Relaxed crystal structures

Rb2NiBr2Cl2 (Cmmm), relaxed in r2SCAN:
{"group": "Cmmm", "cell": {"a": 9.878, "b": 10.846, "c": 4.459}, "sites": [["Rb", "4e", 0.25, 0.25, 0], ["Ni", "2c", 0.5, 0, 0.5], ["Br", "4h", 0.2619, 0, 0.5], ["Cl", "4j", 0, 0.298, 0.5]]}

RbBrCl2 (R-3m), relaxed in r2SCAN:
{"group": "R-3m", "cell": {"a": 6.042, "c": 11.658}, "sites": [["Rb", "3a", 0, 0, 0], ["Br", "3b", 0, 0, 0.5], ["Cl", "6c", 0, 0, 0.2935]]}

RbBr2Cl (P4/mmm), relaxed in r2SCAN:
{"group": "P4/mmm", "cell": {"a": 4.587, "c": 8.201}, "sites": [["Rb", "1c", 0.5, 0.5, 0], ["Cl", "1a", 0, 0, 0], ["Br", "2g", 0, 0, 0.3552]]}

RbBrCl2 (P4/mmm), relaxed in r2SCAN:
{"group": "P4/mmm", "cell": {"a": 4.296, "c": 7.968}, "sites": [["Rb", "1c", 0.5, 0.5, 0], ["Br", "1b", 0, 0, 0.5], ["Cl", "2g", 0, 0, 0.1971]]}

RbBrCl2 (I4/mcm), relaxed in r2SCAN:
{"group": "I4/mcm", "cell": {"a": 8.062, "c": 8.231}, "sites": [["Rb", "4a", 0, 0, 0.25], ["Br", "4d", 0, 0.5, 0], ["Cl", "8h", 0.2112, 0.7112, 0]]}

RbBr3 (I4/mcm), relaxed in r2SCAN:
{"group": "I4/mcm", "cell": {"a": 8.386, "c": 8.615}, "sites": [["Rb", "4a", 0, 0, 0.25], ["Br", "4d", 0, 0.5, 0], ["Br", "8h", 0.2165, 0.7165, 0]]}

RbBrCl2 (P6222), relaxed in r2SCAN:
{"group": "P6_222", "cell": {"a": 6.85, "c": 10.318}, "sites": [["Rb", "3c", 0.5, 0, 0], ["Br", "3a", 0, 0, 0], ["Cl", "6i", 0.2025, 0.405, 0]]}

RbCl3 (P6222), relaxed in r2SCAN:
{"group": "P6_222", "cell": {"a": 6.696, "c": 9.77}, "sites": [["Rb", "3c", 0.5, 0, 0], ["Cl", "3a", 0, 0, 0], ["Cl", "6i", 0.1976, 0.3952, 0]]}

RbBrCl3 (I4/mmm), relaxed in r2SCAN:
{"group": "I4/mmm", "cell": {"a": 7.766, "c": 11.144}, "sites": [["Rb", "4d", 0, 0.5, 0.25], ["Br", "2a", 0, 0, 0], ["Br", "2b", 0, 0, 0.5], ["Cl", "8h", 0.2195, 0.2195, 0], ["Cl", "4e", 0, 0, 0.2858]]}

RbBrCl2 (Cccm), relaxed in r2SCAN:
{"group": "Cccm", "cell": {"a": 14.264, "b": 5.915, "c": 6.994}, "sites": [["Rb", "4f", 0.25, 0.75, 0], ["Br", "4c", 0, 0, 0], ["Cl", "8l", 0.1383, 0.2339, 0]]}

RbBrCl2 (P6222), relaxed in r2SCAN:
{"group": "P6_222", "cell": {"a": 7.61, "c": 14.708}, "sites": [["Rb", "3d", 0.5, 0, 0.5], ["Br", "3a", 0, 0, 0], ["Cl", "6i", 0.1832, 0.3664, 0]]}
